Relaxed surfaces of Pb2CrO5 (C2/m)

Miller indices refer to the conventional cell with roughly a = 13.9 Å, b = 5.7 Å, c = 7.1 Å, beta = 115.2°. A slab's termination, or an adsorbate's site, needn't be the most stable one. Unless it was free, the lattice is the bulk crystal's, which may come from another functional.

A (110) slab (6 Cr, 30 O and 12 Pb atoms), relaxed in r2SCAN+rVV10:
48
Lattice="7.0764 0 0 -2.9733 6.8942 0 0 0 29.6912" pbc="T T F"
O -0.38 3.289 7.658
Pb -0.806 5.685 7.688
O 4.328 5.088 8.339
O 1.066 1.078 8.428
Cr 0.466 2.541 8.869
Pb 4.065 2.961 8.924
O 4.636 0.017 9.343
O 1.711 3.502 9.357
O -0.567 5.601 10.04
O -0.585 2.313 10.109
Pb 4.011 6.215 10.297
Cr 0.724 6.524 10.609
O 4.073 3.944 10.956
O 3.13 0.987 11.334
O 1.638 5.701 11.681
Pb 2.298 3.181 12.199
Pb -1.212 3.621 12.337
O 6.57 1.1 12.845
O -2.074 5.763 13.335
O 4.114 2.832 13.541
Cr 0.409 0.314 13.954
Pb 4.119 0.588 14.114
O 1.731 1.214 14.371
O 1.669 4.484 14.426
O 6.537 0.029 15.265
O -0.601 3.298 15.32
Pb 4.087 3.924 15.577
Cr 0.72 4.199 15.737
O 4.092 1.68 16.15
O 0.231 5.643 16.356
O 1.636 3.412 16.846
Pb 2.342 0.891 17.354
Pb 5.908 1.331 17.492
O 3.595 5.706 18.01
O 5.076 3.526 18.358
O 4.133 0.568 18.735
Cr 4.508 4.882 19.082
Pb 1.222 5.192 19.394
O 1.715 2.2 19.582
O -1.277 5.806 19.651
O 6.496 1.01 20.334
O 3.57 4.495 20.348
Pb 4.141 1.551 20.768
Cr 0.663 1.971 20.822
O 0.064 3.434 21.263
O 0.905 6.319 21.352
O 1.51 1.223 22.033
Pb -1.037 5.722 22.003

A (110) slab (6 Cr, 30 O and 12 Pb atoms), relaxed in r2SCAN+rVV10 with the first 24 atoms held:
48
Lattice="7.0764 0 0 -2.9733 6.8942 0 0 0 30.7875" pbc="T T F"
Cr 0.412 0.323 11.946
Pb 4.131 0.602 12.071
O 1.736 1.223 12.351
O 1.65 4.489 12.367
O 6.556 0.023 13.263
O -0.607 3.289 13.28
Pb 4.075 3.91 13.559
Cr 0.718 4.189 13.684
O 4.103 1.671 14.117
O 0.229 5.623 14.329
O 1.65 3.403 14.783
Pb 2.317 0.874 15.293
Pb 5.889 1.32 15.494
O 3.583 5.684 16.005
O 5.004 3.465 16.458
O 4.103 0.522 16.671
Cr 4.515 4.899 17.103
Pb 1.158 5.177 17.229
O 1.65 2.17 17.524
O -1.237 5.798 17.508
O 6.47 0.97 18.437
O 3.583 4.598 18.42
Pb 4.075 1.591 18.716
Cr 0.718 1.87 18.841
O 4.141 0.122 7.302
O -1.03 5.827 8.379
Pb 3.647 6.358 8.53
Cr 0.382 6.654 8.652
O 3.791 4.307 9.122
O 3.045 1.116 9.532
O 1.42 5.75 9.587
Pb 2.168 3.234 10.223
Pb -1.44 3.791 10.185
O 6.581 0.961 10.716
O 4.045 2.875 11.524
O -1.999 5.744 11.466
O 0.155 3.343 19.322
O 1.188 6.212 19.263
O 1.625 1.233 20.072
Pb -0.404 5.296 20.602
Pb 3.065 5.853 20.565
O 3.813 3.337 21.201
O 5.161 1.077 21.255
O 1.442 4.781 21.666
Cr 4.851 2.434 22.136
Pb 1.585 2.729 22.257
O -0.814 3.261 22.408
O 4.065 2.071 23.485

A (001) slab (4 Cr, 20 O and 8 Pb atoms), relaxed in r2SCAN+rVV10:
32
Lattice="5.6546 0 0 2.8273 6.9553 0 0 0 28.3638" pbc="T T F"
O 5.655 0.289 7.506
Cr 2.827 6.689 8.988
O 2.827 5.047 9.055
Pb 2.827 2.265 9.276
O 1.336 0.329 9.825
O 4.319 0.329 9.825
Pb 5.655 4.733 10.326
O 1.415 2.994 10.937
O 4.239 2.994 10.937
Pb 5.655 1.329 11.778
O 4.336 5.686 12.376
O 6.974 5.686 12.376
Pb 2.827 3.54 12.65
O 2.827 0.996 12.96
Cr 5.655 6.318 13.14
O 5.655 3.117 13.625
O 5.655 5.958 14.739
Cr 5.655 2.757 15.224
O 5.655 1.124 15.403
Pb 2.827 5.536 15.713
O 4.336 3.39 15.988
O 6.974 3.39 15.988
Pb 2.827 0.791 16.585
O 4.239 6.081 17.427
O 7.07 6.081 17.427
Pb 5.655 4.342 18.038
O 1.492 1.791 18.539
O 4.163 1.791 18.539
Pb 2.827 6.81 19.088
O 2.827 4.028 19.309
Cr 2.827 2.386 19.376
O 2.827 1.831 20.858

A (310) slab (8 Cr, 40 O and 16 Pb atoms), relaxed in r2SCAN+rVV10 with the first 28 atoms held:
64
Lattice="7.0764 0 0 -2.9733 10.5584 0 0 0 27.0859" pbc="T T F"
O 1.13 6.343 11.025
O 3.496 8.164 11.086
O 3.583 2.907 11.266
Pb 1.101 8.569 11.633
Pb -0.657 5.072 11.663
Cr 4.515 1.684 11.84
Cr -2.256 8.751 11.878
Pb 1.158 1.866 12.086
Pb 2.916 5.363 12.056
O -1.323 7.529 12.453
O 5.839 2.272 12.633
O 1.13 4.093 12.693
O 3.583 0.779 12.843
O 4.332 9.687 13.141
O 2.031 6.764 13.945
O -1.323 5.114 14.243
O 1.13 1.8 14.393
O 3.496 3.621 14.453
O 0.609 8.923 14.633
Pb 6.42 0.529 15.03
Pb 1.101 4.027 15
Cr 4.821 4.208 15.245
Cr 1.542 7.7 15.208
Pb 2.916 0.821 15.423
Pb -1.815 7.882 15.453
O 5.753 2.986 15.82
O 2.866 8.288 16
O -1.844 10.109 16.061
O 4.902 5.078 7.409
O 1.594 3.356 7.556
O 6.232 2.143 7.785
O 3.549 7.358 7.86
O 3.755 0.574 7.969
Pb 3.901 2.782 8.399
Cr 4.45 6.164 8.516
Pb -0.834 9.7 8.455
Cr 0.51 2.663 8.559
Pb 2.629 10.11 8.58
Pb 1.117 6.386 8.762
O 1.238 1.361 9.254
O -1.272 6.769 9.282
O 1.035 8.657 9.313
O 3.461 5.322 9.575
O 0.119 3.725 9.767
O 5.041 0.718 10.615
O -1.298 9.658 10.877
O 0.584 6.793 16.209
O 4.295 5.175 16.471
O 2.14 2.168 17.318
O 5.875 0.571 17.511
O 1.022 4.532 17.832
O -1.749 7.795 17.773
O 0.558 9.682 17.804
Pb -1.831 10.065 18.324
Cr 1.749 3.23 18.527
Pb 3.733 6.341 18.506
Pb 0.12 6.751 18.631
Cr 1.912 10.287 18.57
Pb 5.435 3.111 18.687
O -1.496 5.319 19.117
O 2.813 9.093 19.225
O 3.104 3.749 19.301
O 0.665 2.536 19.53
O 4.434 0.815 19.677

A (11-1) slab (6 Cr, 30 O and 12 Pb atoms), relaxed in r2SCAN+rVV10:
48
Lattice="7.508 0 0 -2.5762 7.5978 0 0 0 27.4133" pbc="T T F"
Pb 5.678 0.973 7.445
O 1.219 6.219 7.838
O 0.137 1.263 8.207
Pb 1.5 3.057 8.297
O 4.661 2.819 8.459
O 4.893 5.515 8.641
O -0.486 3.98 9.17
Cr 5.375 4.112 9.254
Cr 1.531 6.45 9.39
O 5.295 0.047 9.49
O 2.059 5.042 10.086
Pb 0.449 0.213 10.197
O 0.224 7.014 10.205
O 1.663 2.206 10.337
O 4.969 4.025 10.85
Pb 3.65 1.846 11.437
Pb 0.58 3.82 11.698
O 6.648 1.572 12.092
Pb 3.708 5.568 12.565
O 2.66 3.531 12.657
O 2.13 0.682 12.994
O -1.224 5.672 13.177
O 1.366 6.307 13.285
Cr 6.538 1.667 13.734
Cr -0.15 6.812 13.679
O 5.022 2.171 14.129
O 0.104 2.807 14.236
O 6.835 0.199 14.419
Pb 2.681 2.911 14.848
O 3.728 4.948 14.756
O -0.26 6.907 15.321
Pb 5.808 4.659 15.715
Pb 2.738 6.632 15.976
O 1.419 4.453 16.563
O 4.725 6.273 17.076
Pb 1.007 0.668 17.216
O 6.164 1.465 17.209
O 4.329 3.437 17.327
O 3.669 0.834 17.923
Cr 4.857 2.029 18.023
Cr 1.013 4.366 18.159
O -0.634 4.499 18.243
O 1.495 2.964 18.773
O 1.727 5.66 18.954
Pb 4.888 5.422 19.116
O -1.257 7.216 19.206
O 5.169 2.26 19.575
Pb 0.71 7.506 19.968
